Relaxed structures: P21/c TaON(111) on Fd-3m Si(100)

2 cells of TaON(111) on 6 of Si(100), with [10-1] along [011]; the film is strained by −0.3% and −4.4% in the plane and +2.6% along its normal. The learned potential PET-MAD placed the film on the substrate, for up to three pairs of terminations. DFT then relaxed up to 6 Å on each side of the interface, with the rest of the substrate held and the rest of the film rigid, and the same atoms of each slab alone.

The interface (12 H, 56 N, 56 O, 102 Si and 56 Ta atoms), relaxed in r2SCAN+rVV10:
282
Lattice="7.6806 0 0 0 11.5209 0 0 0 57.6" pbc="T T F"
H 1.923 1.66 7.028
H 5.763 1.66 7.028
H 1.923 5.5 7.028
H 5.763 5.5 7.028
H 1.923 9.34 7.028
H 5.763 9.34 7.028
H 1.915 3.691 8.178
H 5.755 3.691 8.178
H 1.915 7.531 8.178
H 5.755 7.531 8.178
H 1.915 11.371 8.178
H 5.755 11.371 8.178
Si 1.92 2.223 8.401
Si 5.76 2.223 8.401
Si 1.92 6.063 8.401
Si 5.76 6.063 8.401
Si 1.92 9.904 8.401
Si 5.76 9.904 8.401
Si 3.839 1.896 9.692
Si 7.679 1.896 9.692
Si 3.839 5.736 9.692
Si 7.679 5.736 9.692
Si 3.839 9.576 9.692
Si 7.679 9.576 9.692
Si 0 3.818 11.049
Si 3.841 3.818 11.049
Si 0 7.658 11.049
Si 3.841 7.658 11.049
Si 0 11.498 11.049
Si 3.841 11.498 11.049
Si 1.92 0.002 12.405
Si 5.76 0.002 12.405
Si 1.92 3.842 12.405
Si 5.76 3.842 12.405
Si 1.92 7.683 12.405
Si 5.76 7.683 12.405
Si 1.92 1.92 13.759
Si 5.76 1.92 13.759
Si 1.92 5.76 13.759
Si 5.76 5.76 13.759
Si 1.92 9.601 13.759
Si 5.76 9.601 13.759
Si 0 1.92 15.117
Si 3.84 1.92 15.117
Si 0 5.76 15.117
Si 3.84 5.76 15.117
Si 0 9.601 15.117
Si 3.84 9.601 15.117
Si 0 0 16.475
Si 3.84 0 16.475
Si 0 3.84 16.475
Si 3.84 3.84 16.475
Si 0 7.681 16.475
Si 3.84 7.681 16.475
Si 1.92 0 17.833
Si 5.76 0 17.833
Si 1.92 3.84 17.833
Si 5.76 3.84 17.833
Si 1.92 7.681 17.833
Si 5.76 7.681 17.833
Si 1.92 1.92 19.191
Si 5.76 1.92 19.191
Si 1.92 5.76 19.191
Si 5.76 5.76 19.191
Si 1.92 9.601 19.191
Si 5.76 9.601 19.191
Si 0 1.92 20.548
Si 3.84 1.92 20.548
Si 0 5.76 20.548
Si 3.84 5.76 20.548
Si 0 9.601 20.548
Si 3.84 9.601 20.548
Si 0 0 21.906
Si 3.84 0 21.906
Si 0 3.84 21.906
Si 3.84 3.84 21.906
Si 0 7.681 21.906
Si 3.84 7.681 21.906
Si 1.92 0 23.264
Si 5.76 0 23.264
Si 1.92 3.84 23.264
Si 5.76 3.84 23.264
Si 1.92 7.681 23.264
Si 5.76 7.681 23.264
Si 1.92 1.92 24.622
Si 5.76 1.92 24.622
Si 1.92 5.76 24.622
Si 5.76 5.76 24.622
Si 1.92 9.601 24.622
Si 5.76 9.601 24.622
Si 3.844 1.937 25.898
Si 3.821 5.798 25.934
Si 7.677 1.923 26.013
Si 3.855 9.559 25.957
Si 0.009 5.788 26.064
Si 7.677 9.561 26.061
Si 3.936 0.017 27.179
Si 3.771 3.86 27.204
Si 7.656 0.004 27.385
Si 0.012 3.836 27.415
Si 3.816 7.653 27.362
Si 0.013 7.667 27.565
Si 2.038 0.069 28.492
Si 5.641 3.819 28.574
Si 5.709 0.001 28.741
Si 1.988 3.754 28.746
Si 5.651 7.611 28.846
Si 2.022 7.694 28.931
Si 4.941 1.974 29.814
Si 2.578 1.804 29.945
Si 2.664 9.845 29.865
Si 5.079 9.616 29.954
Si 2.566 5.596 30.085
Si 5.161 5.557 30.054
O 5.328 2.435 31.416
N 2.349 10.564 31.513
N 6.081 5.239 31.564
O 1.822 5.449 31.628
O 1.209 8.018 31.667
N 0.579 2.449 31.924
O 5.439 11.473 32.04
N 4.388 8.077 32.102
Ta 4.14 10.054 32.443
Ta 2.051 1.067 32.468
Ta 0.096 4.242 32.509
Ta 6.576 1.34 32.65
Ta 2.67 7.133 32.639
Ta 5.778 6.86 32.826
Ta 0.875 9.569 32.831
Ta 4.674 3.824 32.886
N 0.367 0.017 32.995
O 3.146 2.646 33.061
N 4.111 5.74 33.186
O 6.896 8.51 33.193
N 6.487 3.259 33.649
N 2.546 8.987 33.649
O 3.358 0.092 33.688
O 7.314 5.89 33.738
O 1.273 4.141 34.19
O 5.02 9.851 34.274
N 6.021 0.904 34.508
N 2.119 6.704 34.511
O 1.403 1.55 34.718
O 5.325 7.237 34.798
N 0.473 9.849 34.907
N 4.297 4.06 34.976
Ta 0.08 0.242 35.293
Ta 3.854 5.946 35.303
Ta 2.515 3.079 35.352
Ta 6.391 8.888 35.36
Ta 5.76 2.738 35.503
Ta 0.577 5.61 35.565
Ta 1.938 8.489 35.552
Ta 4.404 11.37 35.551
N 3.968 1.735 35.915
N 0.162 7.523 35.949
O 6.848 4.357 36.062
O 3.005 10.113 36.092
N 2.316 4.896 36.372
N 6.171 10.666 36.374
O 7.122 1.748 36.606
O 3.289 7.521 36.601
O 1.055 0.015 37.07
O 4.896 5.775 37.07
N 2.006 2.62 37.289
N 5.847 8.38 37.289
O 5.167 3.195 37.579
O 1.327 8.955 37.579
N 4.183 0.02 37.728
N 0.343 5.78 37.728
Ta 3.755 1.928 38.09
Ta 7.595 7.689 38.09
Ta 6.255 4.807 38.153
Ta 2.415 10.568 38.153
Ta 1.809 4.42 38.317
Ta 5.65 10.181 38.317
Ta 0.473 1.539 38.383
Ta 4.314 7.3 38.383
N 0.044 3.449 38.744
N 3.884 9.209 38.744
O 6.744 0.273 38.892
O 2.904 6.033 38.892
N 2.221 0.847 39.182
N 6.061 6.608 39.182
O 3.171 3.456 39.4
O 7.011 9.216 39.4
O 4.796 1.724 39.883
O 0.956 7.485 39.883
N 5.747 4.33 40.102
N 1.907 10.09 40.102
O 1.227 4.905 40.392
O 5.068 10.665 40.392
N 0.244 1.729 40.54
N 4.084 7.49 40.54
Ta 7.496 3.638 40.903
Ta 3.655 9.398 40.903
Ta 6.156 0.756 40.965
Ta 2.316 6.517 40.965
Ta 1.71 0.37 41.13
Ta 5.55 6.13 41.13
Ta 4.214 3.249 41.195
Ta 0.374 9.01 41.195
N 3.785 5.158 41.556
N 7.625 10.919 41.556
O 2.804 1.982 41.705
O 6.645 7.743 41.705
N 5.962 2.557 41.994
N 2.122 8.318 41.994
O 6.912 5.166 42.212
O 3.072 10.926 42.212
O 0.857 3.434 42.695
O 4.697 9.195 42.695
N 5.648 0.279 42.914
N 1.808 6.039 42.914
O 1.128 0.854 43.204
O 4.968 6.615 43.204
N 3.985 3.439 43.352
N 0.145 9.2 43.352
Ta 3.556 5.348 43.715
Ta 7.396 11.108 43.715
Ta 2.216 2.466 43.778
Ta 6.057 8.227 43.778
Ta 5.451 2.079 43.942
Ta 1.611 7.84 43.942
Ta 0.275 4.959 44.008
Ta 4.115 10.719 44.008
N 3.686 1.108 44.369
N 7.526 6.868 44.369
O 6.545 3.692 44.517
O 2.705 9.453 44.517
N 2.022 4.267 44.807
N 5.863 10.027 44.807
O 6.813 1.115 45.024
O 2.972 6.875 45.024
O 4.579 5.136 45.5
O 0.739 10.897 45.5
N 1.693 1.993 45.73
N 5.533 7.754 45.73
O 4.863 2.552 45.988
O 1.022 8.312 45.988
N 0.034 5.126 46.153
N 3.875 10.887 46.153
Ta 3.458 1.276 46.525
Ta 5.944 4.16 46.549
Ta 7.298 7.036 46.525
Ta 2.104 9.92 46.549
Ta 0.17 0.914 46.828
Ta 1.491 3.773 46.776
Ta 4.01 6.675 46.828
Ta 5.331 9.534 46.776
N 7.413 2.82 47.198
N 3.573 8.58 47.198
O 2.59 5.395 47.361
O 6.43 11.156 47.361
N 1.89 0.177 47.605
N 5.73 5.937 47.605
O 2.876 2.808 47.814
O 6.716 8.568 47.814
O 4.447 1.007 48.266
O 0.607 6.767 48.266
N 5.38 3.672 48.47
N 1.539 9.432 48.47
N 7.626 1.109 49.008
O 0.942 4.178 48.974
N 3.786 6.87 49.008
O 4.782 9.939 48.974
Ta 7.001 3.018 49.339
Ta 3.161 8.778 49.339
Ta 5.942 0.071 49.38
Ta 2.102 5.832 49.38
Ta 3.835 2.507 49.609
Ta 5.241 5.462 49.575
Ta 7.675 8.268 49.609
Ta 1.401 11.222 49.575
N 3.507 4.49 50.142
N 7.347 10.251 50.142
O 2.436 1.376 50.191
O 6.276 7.136 50.191
N 5.521 1.747 50.379
N 1.68 7.507 50.379
O 6.56 4.468 50.584
O 2.72 10.229 50.584

The strained slab of P21/c TaON(111) alone (56 N, 56 O and 56 Ta atoms), relaxed in r2SCAN+rVV10:
168
Lattice="7.6806 0 0 0 11.5209 0 0 0 33.6" pbc="T T F"
O 5.145 2.421 7.262
O 1.304 8.181 7.262
N 6.182 5.152 7.463
N 2.342 10.912 7.463
N 0.507 2.391 7.717
O 1.588 5.498 7.683
N 4.348 8.152 7.717
O 5.428 11.259 7.683
Ta 6.453 1.423 8.28
Ta 0.186 4.372 8.252
Ta 2.613 7.183 8.28
Ta 4.027 10.133 8.252
Ta 1.914 1.05 8.478
Ta 4.698 3.862 8.526
Ta 5.754 6.811 8.478
Ta 0.857 9.623 8.526
N 0.23 0.013 8.864
O 3.087 2.689 8.899
N 4.07 5.774 8.864
O 6.927 8.45 8.899
N 6.328 3.214 9.377
N 2.487 8.974 9.377
O 3.395 0.091 9.597
O 7.235 5.852 9.597
O 1.156 4.064 10.041
O 4.997 9.825 10.041
N 5.957 0.946 10.238
N 2.117 6.706 10.238
O 1.428 1.487 10.502
O 5.268 7.247 10.503
N 4.292 4.061 10.65
N 0.452 9.821 10.65
Ta 0 0.203 11.02
Ta 3.841 5.963 11.02
Ta 2.533 3.095 11.086
Ta 6.373 8.855 11.086
Ta 5.752 2.718 11.295
Ta 0.563 5.6 11.336
Ta 1.911 8.479 11.295
Ta 4.403 11.36 11.336
N 3.982 1.749 11.708
N 0.142 7.509 11.708
O 6.838 4.327 11.858
O 2.998 10.088 11.858
N 2.334 4.888 12.123
N 6.175 10.648 12.123
O 7.113 1.748 12.347
O 3.273 7.508 12.347
O 1.041 0.006 12.822
O 4.881 5.767 12.822
N 1.992 2.611 13.041
N 5.832 8.372 13.041
O 5.153 3.187 13.331
O 1.312 8.947 13.331
N 4.169 0.011 13.48
N 0.329 5.772 13.48
Ta 3.74 1.92 13.842
Ta 7.581 7.68 13.842
Ta 6.241 4.799 13.905
Ta 2.401 10.559 13.905
Ta 0.459 1.531 14.135
Ta 1.795 4.412 14.069
Ta 4.299 7.291 14.135
Ta 5.635 10.172 14.069
N 0.03 3.44 14.496
N 3.87 9.201 14.496
O 6.73 0.264 14.644
O 2.89 6.025 14.644
N 2.207 0.839 14.934
N 6.047 6.599 14.934
O 3.157 3.448 15.152
O 6.997 9.208 15.152
O 4.782 1.716 15.634
O 0.942 7.476 15.634
N 5.733 4.321 15.854
N 1.893 10.082 15.854
O 1.213 4.896 16.144
O 5.053 10.657 16.144
N 0.23 1.721 16.292
N 4.07 7.481 16.292
Ta 6.142 0.748 16.717
Ta 7.481 3.629 16.655
Ta 2.301 6.509 16.717
Ta 3.641 9.39 16.655
Ta 1.696 0.361 16.881
Ta 4.2 3.241 16.947
Ta 5.536 6.122 16.881
Ta 0.36 9.001 16.947
N 3.771 5.15 17.308
N 7.611 10.91 17.308
O 2.79 1.974 17.456
O 6.63 7.734 17.456
N 5.948 2.549 17.746
N 2.107 8.309 17.746
O 6.898 5.157 17.964
O 3.058 10.918 17.964
O 0.843 3.426 18.447
O 4.683 9.186 18.447
N 5.634 0.27 18.666
N 1.794 6.031 18.666
O 1.114 0.846 18.956
O 4.954 6.606 18.956
N 3.971 3.431 19.104
N 0.13 9.191 19.104
Ta 2.202 2.458 19.53
Ta 3.542 5.339 19.467
Ta 6.043 8.218 19.53
Ta 7.382 11.1 19.467
Ta 5.437 2.071 19.694
Ta 1.597 7.831 19.694
Ta 0.261 4.95 19.76
Ta 4.101 10.711 19.76
N 3.672 1.099 20.121
N 7.512 6.86 20.121
O 6.531 3.684 20.269
O 2.691 9.444 20.269
N 2.008 4.258 20.559
N 5.849 10.019 20.559
O 6.799 1.107 20.776
O 2.958 6.867 20.776
O 4.565 5.128 21.252
O 0.724 10.888 21.252
N 1.679 1.985 21.482
N 5.519 7.745 21.482
O 4.849 2.544 21.74
O 1.008 8.304 21.74
N 0.02 5.118 21.905
N 3.861 10.878 21.905
Ta 3.444 1.267 22.277
Ta 5.93 4.151 22.301
Ta 7.284 7.028 22.277
Ta 2.09 9.912 22.301
Ta 1.477 3.765 22.527
Ta 5.317 9.525 22.527
Ta 0.156 0.906 22.58
Ta 3.996 6.666 22.58
N 7.399 2.811 22.95
N 3.559 8.572 22.95
O 2.576 5.387 23.113
O 6.416 11.148 23.113
N 1.876 0.168 23.357
N 5.716 5.929 23.357
O 2.861 2.799 23.566
O 6.702 8.56 23.566
O 4.433 0.998 24.018
O 0.592 6.759 24.018
N 5.365 3.663 24.222
N 1.525 9.424 24.222
O 0.928 4.17 24.726
O 4.768 9.93 24.726
N 7.612 1.101 24.76
N 3.772 6.861 24.76
Ta 5.928 0.063 25.132
Ta 6.987 3.009 25.091
Ta 2.088 5.823 25.132
Ta 3.147 8.77 25.091
Ta 5.227 5.453 25.327
Ta 1.387 11.214 25.327
Ta 3.821 2.499 25.361
Ta 7.661 8.259 25.361
O 2.422 1.367 25.943
N 3.493 4.482 25.894
O 6.262 7.128 25.943
N 7.333 10.242 25.894
N 5.506 1.739 26.131
N 1.666 7.499 26.131
O 6.546 4.46 26.336
O 2.706 10.22 26.336
